Computed properties of LaLiOSe (P4/nmm)

LaLiOSe was modelled from LaAgOSe (P4/nmm; itself a constructed crystal) by replacing Ag by Li.

We optimised the atoms and lattice with plane-wave r2SCAN in our DFT code, keeping the symmetry. We then ran the hybrid HSE06 (our DFT code) on the result. For comparison we relaxed it with PBEsol (our DFT code) and the machine-learned potential SevenNet-l3i5.

Computing times, on virtual CPUs of a shared AMD EPYC server
Method | k-points | One run
r2SCAN (our DFT code) | 7×7×3 | 22 s on 1 CPU
PBEsol (our DFT code) | 7×7×3 | 16 s on 1 CPU
r2SCAN+D3(BJ) (our DFT code) | 7×7×3 | 13 s on 1 CPU
MS1 (VASP) | 7×7×3 | not given
DD-RSH-CAM (VASP) | 4×4×2 | not given
HSE06 (our DFT code) | 4×4×2 | 49 s on 1 CPU
SevenNet-l3i5 | n/a | under 1 s on 1 CPU
One run is the wall time to compute the 8-atom cell from scratch, at fixed geometry with those k-points, plus any analysis of its bands, orbitals and charges, which differs between methods. One run of DD-RSH-CAM (VASP) leaves out the run for its permittivity. Semilocal runs correct the energies, forces and stresses of HSE06 (our DFT code) for a coarse k-mesh, and a single run's time leaves them out.

The HSE06 k-mesh is coarse, which can put its gap about 0.05 eV off.

The crystal is tetragonal (P4/nmm). Its primitive cell in extended XYZ format, in Å:
8
Lattice="0 2.8932 -2.8932 0 2.8932 2.8932 9.0862 0 0" pbc="T T T"
O 4.543 0 0
O 4.543 2.893 0
Se 7.55 1.447 -1.447
Se 1.537 1.447 1.447
Li 0 0 0
Li 0 2.893 0
La 3.327 1.447 -1.447
La 5.759 1.447 1.447

La has 4 O at 2.38 Å.

At 0 K, r2SCAN finds no imaginary vibration at the zone centre.

Property | r2SCAN | HSE06 | PBEsol | SevenNet-l3i5
Band gap (eV) | 3.33 | 3.70 | 2.73 | n/a
Formation energy (eV/atom) | −2.694 | n/a | −2.467 | −2.441
Volume per atom (Å³) | 19.01 | n/a | 18.38 | 19.23
Mean static permittivity | 16.8 | n/a | 17.1 | n/a
Bulk modulus (GPa) | n/a | n/a | 63 | 56
Harmonic-mean electron mass (m_e) | 0.518 | 0.442 | 0.463 | n/a
Harmonic-mean hole mass (m_e) | 0.66 | 0.62 | 0.58 | n/a
Mean electronic permittivity | 5.08 | n/a | 5.75 | n/a
Shear modulus (GPa) | n/a | n/a | 40 | 30
Debye temperature from elasticity (K) | n/a | n/a | 338 | 295

In r2SCAN the gap is direct; the valence edge is mainly Se p.